Relaxed structures from a DFT study of these cases:
- an O vacancy with 2 La in place of 2 Hf beside it near the interface of monoclinic HfO2(001) on amorphous SiO2
- an O vacancy near the interface of monoclinic HfO2(001) on amorphous SiO2

They can include metastable forms and reference structures, such as a clean host or a free molecule. Learned potentials proposed many of the starting structures, and made any amorphous part.

A periodic cell (Hf48La2O177Si39), relaxed in r2SCAN:
266
Lattice="11.4649 0 0 0.1224 11.5557 0 0 0 26.6217" pbc="T T T"
O 10.506 1.813 0.104
O 0.527 4.06 0.056
O 2.907 8.62 0.097
O 7.958 8.816 0.097
O 3.467 11.31 0.072
O 1.188 6.713 0.221
O 6.198 4.146 0.286
O 2.805 2.289 0.491
O 9.651 5.302 0.496
O 0.613 9.297 0.513
O 7.477 0.246 0.597
O 5.485 7.01 0.743
Hf 5.705 11.394 0.669
Hf 3.581 6.769 0.978
Hf 10.021 9.001 0.976
Hf 0.802 2.219 1.216
Hf 7.796 4.48 1.24
Hf 9.144 0.768 1.396
Hf 4.759 3.178 1.353
Hf 2.436 10.086 1.545
Hf 0.153 5.567 1.583
Hf 6.853 7.979 1.672
O 1.224 0.303 1.766
O 8.345 2.676 1.809
O 3.661 4.886 1.758
O 5.895 9.728 1.886
O 10.663 7.343 2.004
O 5.503 1.44 2.33
O 10.159 10.678 2.396
O 0.944 3.761 2.537
O 7.774 6.16 2.45
O 3.323 8.346 2.573
O 10.847 1.734 2.735
O 8.645 8.659 2.727
O 6.327 4.011 2.811
O 1.711 6.254 2.825
O 3.892 10.956 2.76
O 3.569 2.837 3.197
O 10.339 5.097 3.211
O 8.157 0.542 3.267
O 1.273 9.72 3.258
O 5.911 7.573 3.484
Hf 0.373 11.548 3.649
Hf 7.182 2.292 3.676
Hf 2.668 4.605 3.695
Hf 9.533 6.964 3.715
Hf 4.875 9.349 3.745
Hf 4.008 1.048 4.005
Hf 10.907 3.346 4.146
Hf 1.812 7.924 4.131
Hf 8.709 10.301 4.098
Hf 6.353 5.684 4.161
O 1.975 0.765 4.403
O 8.9 3.008 4.509
O 4.359 5.386 4.478
O 6.699 10.009 4.466
O 11.268 7.529 4.582
O 5.899 1.312 5.014
O 10.588 10.552 5.041
O 1.351 3.635 5.087
O 8.252 5.932 5.092
O 3.689 8.248 5.161
O 11.197 1.47 5.332
O 4.413 10.725 5.336
O 6.645 3.781 5.369
O 2.113 6.085 5.438
O 9.005 8.394 5.39
O 3.631 2.062 5.852
O 10.543 4.415 5.929
O 1.403 8.998 5.894
O 8.322 11.334 5.911
O 5.997 6.612 6.041
Hf 1.64 1.729 6.28
Hf 8.529 4.05 6.323
Hf 6.322 10.972 6.288
Hf 3.975 6.363 6.394
Hf 10.908 8.622 6.357
Hf 9.955 0.42 6.71
Hf 5.343 2.746 6.693
Hf 3.152 9.645 6.744
Hf 0.82 5.057 6.781
Hf 7.731 7.371 6.78
O 4.405 4.535 7.124
O 6.796 9.164 7.127
O 2.208 11.449 7.06
O 9.075 2.266 7.171
O 11.419 6.883 7.283
O 10.918 10.283 7.635
O 6.26 1.061 7.653
O 1.692 3.355 7.686
O 8.619 5.676 7.709
O 4.045 7.966 7.778
O 0.16 1.281 7.933
O 4.835 10.521 7.907
O 7.082 3.62 7.963
O 2.49 5.913 8.101
O 9.416 8.182 8.08
O 8.852 0.081 8.515
O 4.245 2.398 8.45
O 1.989 9.244 8.477
O 11.181 4.699 8.587
O 6.704 7.066 8.661
Hf 7.968 1.888 8.918
Hf 1.156 11.109 8.895
Hf 3.375 4.193 8.989
Hf 5.711 8.864 8.964
Hf 10.323 6.511 9.083
Hf 4.762 0.607 9.276
Hf 7.223 5.229 9.33
Hf 0.205 2.883 9.36
Hf 9.408 9.843 9.361
Hf 2.514 7.569 9.483
O 2.817 0.072 9.712
O 5.21 4.868 9.772
O 7.439 9.53 9.775
O 9.672 2.33 9.992
O 0.569 7.015 10.086
O 11.254 10.172 10.206
O 6.661 0.911 10.274
O 2.013 3.256 10.271
O 9.078 5.326 10.254
O 4.456 7.754 10.383
O 0.49 1.016 10.469
O 7.399 3.385 10.526
O 5.207 10.306 10.521
O 2.963 5.591 10.726
O 4.444 1.821 10.924
O 9.734 7.951 10.866
O 2.029 8.911 11.083
O 11.257 3.873 11.235
O 8.967 10.97 11.155
O 6.908 6.232 11.413
Hf 4.927 5.965 11.477
Hf 9.233 3.726 11.593
Hf 7.034 10.605 11.587
Hf 10.573 0.215 11.691
La 2.459 1.109 11.804
Hf 6.131 2.376 11.797
Hf 0.182 8.28 11.81
Hf 1.522 4.637 11.991
La 3.885 9.306 12.249
Hf 8.409 7.235 12.464
O 7.327 8.883 12.471
O 5.018 4.155 12.551
O 1.652 6.862 12.666
O 11.04 10.012 12.705
O 7.208 0.831 12.877
O 9.644 1.756 12.88
O 2.517 3.068 12.874
O 9.336 5.196 12.984
O 5.373 10.944 13.041
O 0.566 0.477 13.145
O 7.655 3.237 13.085
O 4.256 7.187 13.106
O 10.576 7.255 13.35
O 4.796 1.957 13.457
Si 3.881 3.577 13.649
O 0.378 4.824 13.586
Si 8.223 1.838 13.687
O 3.076 5.09 13.773
Si 2.838 6.652 13.752
Si 10.57 5.696 13.949
O 1.544 9.463 14.013
Si 0.377 10.753 14.137
Si 4.902 0.487 14.167
O 8.067 7.017 14.431
O 3.351 0.093 14.493
O 10.445 10.471 14.979
O 3.909 3.298 15.233
O 2.528 7.337 15.178
O 8.039 1.731 15.305
O 5.76 0.519 15.513
O 10.406 5.412 15.54
Si 1.834 8.759 15.493
O 1.118 11.474 15.518
Si 2.653 11.319 15.887
Si 8.13 7.386 15.984
O 0.413 8.648 16.222
O 2.899 9.735 16.23
Si 6.761 1.512 16.331
O 9.179 8.593 16.26
Si 10.48 9.515 16.274
O 6.655 7.804 16.462
Si 4.553 3.659 16.647
O 6.009 2.912 16.697
O 4.626 5.271 16.763
O 3.105 0.67 17.06
Si 10.073 5.599 17.116
O 8.585 6.226 17.053
O 4.399 7.809 17.638
O 10.504 10.385 17.616
O 7.134 0.778 17.72
O 11.212 6.588 17.732
O 3.503 3.149 17.769
Si 5.931 8.356 17.779
O 6.234 9.936 17.809
Si 3.983 6.255 17.891
O 2.381 6.106 17.951
O 10.097 4.33 18.162
Si 2.945 1.721 18.273
O 1.405 1.731 18.739
Si 1 6.398 18.741
Si 7.019 11.041 18.699
Si 10.096 10.596 19.15
O 6.467 7.756 19.198
O 4.702 5.787 19.269
O 8.479 10.622 19.266
O 3.906 1.288 19.463
O 10.683 0.403 19.633
O 1.234 7.731 19.601
Si 10.698 4.292 19.701
O 0.604 5.162 19.708
Si 0.383 1.459 19.977
Si 5.949 6.476 20.038
O 6.044 11.257 19.97
O 10.703 9.4 20.06
O 11.059 2.829 20.245
O 7.186 5.466 20.236
Si 0.703 8.904 20.546
O 1.814 10.097 20.485
Si 4.803 0.658 20.628
O 9.652 4.899 20.774
O 1.261 0.976 21.267
O 5.689 1.804 21.322
Si 8.195 5.03 21.428
O 5.366 6.864 21.505
Si 2.236 11.185 21.63
O 3.845 11.467 21.605
O 7.649 3.598 22.021
O 5.127 4.233 21.974
O 0.591 8.415 22.086
Si 6.149 3.011 22.268
Si 4.976 5.729 22.589
O 8.214 6.194 22.582
O 1.75 10.553 23.062
O 3.498 5.859 23.162
Si 0.774 9.28 23.439
O 6.011 2.406 23.776
O 5.985 5.831 23.85
Si 7.388 6.597 23.937
O 10.801 9.768 23.966
O 7.119 8.158 24.229
O 10.15 0.663 24.32
O 11.199 2.97 24.419
O 1.737 4.571 24.382
O 8.301 10.386 24.492
O 3.523 1.413 24.562
Si 3.222 5.134 24.592
O 1.364 8.346 24.612
O 10.766 5.511 24.742
Si 9.829 10.731 24.803
Si 4.818 2.393 24.85
O 4.192 3.87 24.915
Si 0.336 4.327 25.066
Si 11.094 1.588 25.202
O 8.193 6.011 25.218
Si 7.288 9.389 25.284
O 1.136 1.061 25.661
Si 9.712 6.213 25.743
O 5.958 10.178 25.708
O 3.444 6.161 25.758
Si 2.771 1.079 25.962
O 10.162 7.721 25.995
Si 1.405 8.19 26.211
O 5.252 1.808 26.319
O 9.995 10.743 26.421

A periodic cell (Hf48La2O177Si39, charge +1, net moment 1 μB), relaxed in r2SCAN:
266
Lattice="11.4649 0 0 0.1224 11.5557 0 0 0 26.6217" pbc="T T T"
O 10.498 1.807 0.102
O 0.537 4.055 0.051
O 2.9 8.617 0.093
O 7.947 8.814 0.114
O 3.458 11.295 0.103
O 1.192 6.712 0.21
O 6.147 4.136 0.301
O 2.789 2.271 0.512
O 9.647 5.277 0.529
O 0.603 9.285 0.505
O 7.464 0.231 0.605
O 5.477 6.99 0.748
Hf 5.692 11.376 0.664
Hf 3.568 6.753 0.936
Hf 10.009 8.989 0.974
Hf 0.787 2.205 1.217
Hf 7.759 4.473 1.233
Hf 9.132 0.758 1.391
Hf 4.724 3.162 1.379
Hf 0.14 5.56 1.578
Hf 2.409 10.064 1.555
Hf 6.829 7.978 1.677
O 1.207 0.29 1.796
O 8.31 2.664 1.807
O 3.616 4.877 1.764
O 5.847 9.713 1.895
O 10.657 7.341 2.026
O 5.471 1.419 2.363
O 10.135 10.665 2.404
O 0.915 3.748 2.537
O 7.747 6.146 2.456
O 3.286 8.322 2.578
O 10.822 1.717 2.742
O 8.621 8.641 2.732
O 6.297 3.998 2.819
O 3.843 10.932 2.81
O 1.663 6.239 2.855
O 3.531 2.812 3.237
O 10.317 5.084 3.213
O 8.134 0.526 3.268
O 1.228 9.693 3.268
O 5.881 7.556 3.496
Hf 7.151 2.264 3.661
Hf 2.625 4.589 3.703
Hf 9.509 6.942 3.715
Hf 0.338 11.527 3.659
Hf 4.829 9.32 3.76
Hf 3.969 1.018 4.033
Hf 10.873 3.332 4.138
Hf 1.772 7.906 4.141
Hf 8.672 10.28 4.095
Hf 6.317 5.67 4.157
O 1.943 0.72 4.459
O 8.863 3 4.509
O 4.324 5.35 4.499
O 6.653 10.002 4.466
O 11.234 7.484 4.635
O 5.864 1.297 5.038
O 1.309 3.608 5.091
O 8.21 5.912 5.102
O 10.543 10.529 5.061
O 3.639 8.216 5.176
O 11.151 1.449 5.35
O 6.606 3.752 5.372
O 8.963 8.373 5.389
O 4.375 10.691 5.381
O 2.078 6.056 5.462
O 3.598 2.033 5.924
O 10.497 4.414 5.918
O 1.356 9.009 5.913
O 8.267 11.312 5.907
O 5.953 6.564 6.056
Hf 1.588 1.7 6.309
Hf 8.5 4.023 6.322
Hf 6.284 10.941 6.291
Hf 3.939 6.311 6.403
Hf 10.861 8.6 6.378
Hf 9.898 0.392 6.717
Hf 5.351 2.729 6.673
Hf 0.773 5.029 6.789
Hf 7.694 7.343 6.772
Hf 3.091 9.61 6.771
O 6.719 9.124 7.11
O 8.98 2.227 7.164
O 4.353 4.463 7.163
O 2.232 11.458 7.187
O 11.443 6.899 7.382
O 6.149 1.035 7.699
O 1.599 3.323 7.676
O 8.573 5.641 7.736
O 10.873 10.264 7.674
O 3.979 7.921 7.783
O 0.098 1.222 7.941
O 6.992 3.583 7.965
O 9.357 8.158 8.044
O 4.783 10.481 7.971
O 2.448 5.846 8.126
O 4.011 2.261 8.435
O 8.743 0.043 8.492
O 11.046 4.645 8.535
O 1.95 9.227 8.524
O 6.667 7.045 8.655
Hf 7.846 1.838 8.917
Hf 3.354 4.177 9.041
Hf 5.687 8.814 8.97
Hf 1.131 11.098 8.966
Hf 10.242 6.463 9.085
Hf 4.692 0.464 9.342
Hf 0.043 2.848 9.305
Hf 7.151 5.199 9.347
Hf 9.371 9.824 9.345
Hf 2.481 7.499 9.484
O 5.142 4.947 9.752
O 7.398 9.505 9.763
O 9.539 2.371 9.874
O 2.788 0.004 9.99
O 1.824 3.402 10.228
O 11.228 10.124 10.224
O 8.988 5.331 10.324
O 0.53 6.593 10.295
O 6.478 0.893 10.364
O 4.388 7.81 10.364
O 0.385 1.001 10.491
O 7.268 3.336 10.528
O 4.344 2.334 10.565
O 5.193 10.3 10.589
O 2.962 5.645 10.731
O 9.75 7.907 10.714
O 1.9 8.735 11.056
O 8.936 11.027 11.099
O 11.098 3.802 11.189
O 6.835 6.212 11.367
Hf 4.867 6.061 11.48
Hf 9.114 3.611 11.568
Hf 7.053 10.5 11.645
Hf 1.206 4.95 11.714
Hf 10.579 0.011 11.796
La 2.331 1.578 11.766
Hf 11.518 8.246 11.815
Hf 5.987 2.347 11.86
La 3.681 9.495 12.2
Hf 8.425 7.067 12.39
O 7.627 8.813 12.397
O 4.959 4.269 12.645
O 10.931 9.862 12.732
O 9.57 1.703 12.798
O 2.505 3.599 12.797
O 1.575 6.899 12.82
O 7.143 0.722 12.917
O 4.569 1.244 12.988
O 9.254 4.978 13.035
O 4.125 7.306 13.036
O 7.501 3.118 13.071
O 0.625 0.633 13.174
O 10.47 7.073 13.226
O 5.625 10.39 13.257
O 0.358 4.78 13.502
Si 8.184 1.75 13.659
Si 3.735 4.052 13.733
Si 10.503 5.541 13.926
Si 2.789 6.829 13.876
Si 5.056 0.126 14.117
O 8.04 6.899 14.347
O 1.557 9.947 14.265
O 3.188 5.391 14.419
Si 0.722 11.375 14.548
O 3.818 11.14 14.839
O 4.218 3.146 14.966
O 2.496 7.703 15.192
O 10.72 11.073 15.16
O 8.18 1.721 15.282
O 5.906 0.617 15.37
O 10.353 5.285 15.515
O 8.963 9.079 15.497
Si 1.629 8.975 15.602
O 1.489 0.578 15.685
Si 8.214 7.641 15.751
O 0.095 8.718 15.988
Si 10.301 9.764 16.048
Si 2.932 11.32 16.197
Si 6.884 1.507 16.286
O 6.761 7.827 16.399
Si 4.674 3.593 16.475
O 4.733 5.198 16.634
O 6.129 2.893 16.677
O 2.44 9.848 16.699
O 9.051 6.888 16.944
Si 10.246 5.808 17.046
O 3.561 0.514 17.387
O 3.517 3.097 17.488
O 0.175 6.509 17.476
O 4.569 7.725 17.634
O 10.111 10.231 17.554
O 7.23 0.737 17.655
Si 6.09 8.305 17.773
O 6.364 9.886 17.834
Si 4.207 6.15 17.851
O 2.633 6.007 18.095
O 9.999 4.673 18.21
Si 3.121 1.779 18.323
O 1.548 1.669 18.643
Si 1.199 6.369 18.717
Si 7.03 11.078 18.704
O 5.031 5.609 19.135
Si 10.03 10.587 19.114
O 6.662 7.674 19.166
O 10.763 0.372 19.366
O 8.442 10.736 19.44
O 1.279 7.744 19.543
O 4.005 1.779 19.655
Si 10.721 4.374 19.667
O 0.653 5.196 19.685
Si 0.412 1.455 19.793
O 5.893 11.376 19.804
O 11.058 2.828 19.93
Si 6.148 6.386 20.002
O 10.722 9.41 19.987
O 7.396 5.424 20.302
O 1.823 10.117 20.431
Si 0.724 8.915 20.485
Si 4.815 0.8 20.65
O 9.81 4.83 20.925
O 1.179 0.995 21.164
O 5.43 6.764 21.416
O 3.669 0.016 21.519
O 5.867 1.683 21.485
Si 8.338 4.989 21.542
Si 2.193 11.236 21.56
O 5.217 4.149 21.963
O 0.597 8.443 22.036
O 7.756 3.575 22.143
Si 6.258 2.97 22.358
Si 5.028 5.66 22.528
O 8.309 6.17 22.679
O 1.717 10.602 23.001
O 3.543 5.793 23.091
Si 0.771 9.306 23.395
O 6.005 5.802 23.813
O 6.065 2.437 23.886
O 10.793 9.765 23.945
Si 7.398 6.569 23.977
O 10.145 0.658 24.325
O 7.119 8.13 24.255
O 11.245 2.95 24.414
O 1.715 4.648 24.361
Si 3.227 5.141 24.549
O 8.295 10.372 24.496
O 3.537 1.393 24.587
O 1.367 8.385 24.587
O 10.714 5.47 24.755
Si 9.825 10.722 24.796
Si 4.816 2.396 24.889
O 4.149 3.856 24.926
Si 0.337 4.326 25.06
Si 11.1 1.576 25.201
O 8.143 5.985 25.302
Si 7.284 9.377 25.29
O 1.133 1.035 25.681
O 3.465 6.188 25.702
O 5.95 10.163 25.711
Si 9.686 6.182 25.771
Si 2.769 1.061 25.979
O 10.144 7.69 26.012
Si 1.401 8.192 26.186
O 5.225 1.799 26.365
O 9.988 10.73 26.419

A periodic cell (Hf48La2O177Si39, charge +1, net moment 1 μB), relaxed in r2SCAN:
266
Lattice="11.4649 0 0 0.1224 11.5557 0 0 0 26.6217" pbc="T T T"
O 10.5 1.81 0.107
O 0.535 4.059 0.051
O 2.897 8.623 0.089
O 7.949 8.814 0.117
O 3.452 11.296 0.096
O 1.196 6.713 0.219
O 6.153 4.142 0.289
O 2.777 2.276 0.479
O 9.645 5.282 0.532
O 0.598 9.286 0.507
O 7.458 0.237 0.607
O 5.494 7.001 0.722
Hf 5.687 11.376 0.665
Hf 3.587 6.766 0.921
Hf 10.007 8.991 0.979
Hf 0.788 2.208 1.219
Hf 7.757 4.477 1.234
Hf 4.715 3.169 1.349
Hf 9.127 0.761 1.396
Hf 0.137 5.564 1.583
Hf 2.403 10.062 1.555
Hf 6.832 7.979 1.685
O 1.204 0.29 1.792
O 8.31 2.67 1.813
O 3.621 4.899 1.754
O 5.856 9.715 1.899
O 10.656 7.345 2.034
O 5.465 1.429 2.343
O 10.129 10.666 2.408
O 0.901 3.753 2.533
O 7.745 6.145 2.465
O 3.281 8.314 2.577
O 10.821 1.718 2.749
O 8.62 8.642 2.739
O 6.286 4 2.812
O 3.845 10.919 2.792
O 1.648 6.232 2.879
O 3.484 2.803 3.145
O 10.308 5.088 3.218
O 8.128 0.528 3.271
O 1.224 9.688 3.271
O 5.866 7.547 3.489
Hf 7.149 2.275 3.663
Hf 2.626 4.583 3.691
Hf 9.507 6.945 3.723
Hf 0.334 11.524 3.659
Hf 4.826 9.318 3.761
Hf 3.962 1.036 3.98
Hf 10.869 3.34 4.142
Hf 8.668 10.285 4.101
Hf 6.312 5.663 4.162
Hf 1.772 7.904 4.151
O 1.939 0.695 4.446
O 8.864 2.992 4.52
O 4.318 5.334 4.506
O 6.653 9.994 4.472
O 11.232 7.491 4.649
O 5.851 1.282 5.013
O 1.3 3.623 5.081
O 8.204 5.917 5.11
O 10.544 10.531 5.072
O 3.638 8.22 5.182
O 11.165 1.455 5.359
O 6.607 3.749 5.362
O 8.959 8.379 5.395
O 4.368 10.691 5.381
O 2.075 6.065 5.481
O 3.572 2.108 5.757
O 10.494 4.425 5.928
O 1.36 9.014 5.938
O 8.27 11.318 5.912
O 5.948 6.577 6.055
Hf 1.614 1.705 6.285
Hf 8.488 4.028 6.322
Hf 6.278 10.953 6.289
Hf 3.935 6.305 6.412
Hf 10.86 8.61 6.383
Hf 5.291 2.695 6.64
Hf 9.901 0.408 6.72
Hf 0.78 5.026 6.796
Hf 7.681 7.356 6.774
Hf 3.103 9.623 6.778
O 6.71 9.138 7.116
O 9 2.245 7.179
O 4.383 4.472 7.162
O 2.239 11.471 7.198
O 11.453 6.907 7.402
O 6.189 1.048 7.673
O 1.584 3.313 7.662
O 8.58 5.661 7.745
O 10.881 10.277 7.691
O 3.971 7.926 7.789
O 0.097 1.223 7.954
O 7.006 3.606 7.966
O 9.358 8.179 8.037
O 4.777 10.521 7.983
O 2.472 5.81 8.141
O 4.029 2.229 8.278
O 8.754 0.07 8.497
O 11.04 4.644 8.559
O 1.969 9.238 8.578
O 6.664 7.063 8.666
Hf 7.833 1.866 8.913
Hf 3.432 4.048 9.017
Hf 5.686 8.859 8.974
Hf 1.136 11.109 8.971
Hf 10.221 6.466 9.064
Hf 4.651 0.599 9.313
Hf 11.492 2.835 9.3
Hf 7.148 5.207 9.345
Hf 9.369 9.851 9.335
Hf 2.509 7.464 9.451
O 5.144 4.951 9.767
O 7.408 9.527 9.761
O 9.531 2.391 9.902
O 2.785 0.021 10.02
O 1.815 3.419 10.201
O 8.983 5.346 10.347
O 0.489 6.577 10.312
O 11.244 10.091 10.252
O 6.447 0.931 10.351
O 4.388 7.825 10.358
O 0.381 0.999 10.495
O 7.256 3.354 10.541
O 5.207 10.315 10.587
O 4.306 2.379 10.686
O 2.958 5.669 10.732
O 9.709 7.932 10.696
O 1.897 8.626 11.13
O 8.935 11.06 11.087
O 11.118 3.756 11.27
O 6.82 6.237 11.382
Hf 4.853 6.074 11.473
Hf 9.095 3.626 11.583
Hf 1.214 4.973 11.589
Hf 7.042 10.547 11.63
Hf 10.559 0.078 11.809
La 2.342 1.621 11.796
Hf 11.447 8.351 11.76
Hf 5.928 2.365 11.861
La 3.691 9.568 12.142
Hf 8.394 7.117 12.36
O 7.622 8.852 12.399
O 4.932 4.325 12.682
O 9.552 1.725 12.82
O 2.452 3.668 12.829
O 10.901 9.931 12.751
O 7.127 0.749 12.915
O 1.538 6.828 12.852
O 4.55 1.223 13.047
O 9.337 5.004 13.045
O 4.062 7.344 13.025
O 7.501 3.162 13.08
O 0.605 0.682 13.195
O 10.435 7.212 13.229
O 5.63 10.379 13.261
O 0.45 5.094 13.511
Si 8.154 1.783 13.666
Si 3.708 4.085 13.755
Si 10.465 5.719 13.948
Si 2.802 6.839 13.924
Si 5.05 0.095 14.148
O 8.082 6.902 14.347
O 1.526 9.975 14.272
O 3.198 5.418 14.488
Si 0.709 11.411 14.559
O 3.83 11.077 14.881
O 4.186 3.152 14.972
O 2.434 7.72 15.203
O 10.712 11.116 15.189
O 8.156 1.737 15.29
O 5.913 0.574 15.398
O 10.41 5.369 15.519
O 8.921 9.124 15.507
Si 1.576 9.001 15.605
O 1.507 0.603 15.681
Si 8.204 7.668 15.747
O 11.504 8.728 15.966
Si 10.269 9.8 16.053
Si 2.921 11.31 16.213
Si 6.873 1.492 16.301
O 6.742 7.824 16.381
Si 4.65 3.579 16.485
O 6.096 2.866 16.69
O 4.735 5.181 16.659
O 2.373 9.858 16.722
O 9.046 6.92 16.944
Si 10.256 5.862 17.068
O 3.554 0.498 17.405
O 3.485 3.085 17.489
O 0.167 6.575 17.52
O 4.561 7.718 17.63
O 10.101 10.252 17.565
O 7.237 0.732 17.672
Si 6.082 8.299 17.766
O 6.364 9.879 17.835
Si 4.2 6.143 17.862
O 2.623 6.005 18.089
O 10.012 4.701 18.201
Si 3.106 1.766 18.332
O 1.533 1.644 18.652
Si 1.209 6.389 18.742
Si 7.024 11.069 18.714
Si 10.021 10.584 19.132
O 5.012 5.614 19.157
O 6.66 7.664 19.153
O 10.741 0.373 19.406
O 8.431 10.717 19.458
O 1.321 7.752 19.58
O 3.996 1.78 19.658
Si 10.723 4.386 19.665
O 0.655 5.207 19.693
Si 0.4 1.456 19.809
O 5.877 11.367 19.805
O 11.056 2.838 19.917
Si 6.146 6.387 20.007
O 10.729 9.396 19.977
O 7.394 5.423 20.298
O 1.814 10.142 20.443
Si 0.732 8.926 20.499
Si 4.81 0.803 20.652
O 9.807 4.839 20.918
O 1.171 1.014 21.183
O 5.439 6.773 21.424
O 3.665 0.031 21.531
O 5.874 1.688 21.469
Si 8.336 4.993 21.541
Si 2.188 11.254 21.578
O 5.223 4.155 21.953
O 0.593 8.459 22.047
O 7.76 3.575 22.139
Si 6.26 2.972 22.349
Si 5.031 5.662 22.529
O 8.304 6.173 22.676
O 1.715 10.613 23.015
O 3.542 5.787 23.083
Si 0.768 9.317 23.408
O 6.005 5.799 23.816
O 6.058 2.435 23.873
Si 7.396 6.569 23.979
O 10.791 9.779 23.955
O 10.123 0.668 24.332
O 7.115 8.13 24.257
O 11.241 2.951 24.416
O 1.712 4.647 24.357
Si 3.224 5.14 24.542
O 8.288 10.37 24.5
O 3.531 1.387 24.57
O 1.361 8.386 24.592
O 10.715 5.473 24.756
Si 9.815 10.729 24.804
Si 4.809 2.39 24.877
O 4.145 3.853 24.92
Si 0.336 4.327 25.062
Si 11.093 1.577 25.203
O 8.147 5.987 25.299
Si 7.28 9.374 25.296
O 1.123 1.018 25.662
O 3.465 6.193 25.689
O 5.946 10.159 25.715
Si 9.687 6.184 25.773
Si 2.758 1.054 25.961
O 10.148 7.692 26.016
Si 1.397 8.192 26.191
O 5.223 1.798 26.35
O 9.982 10.735 26.426
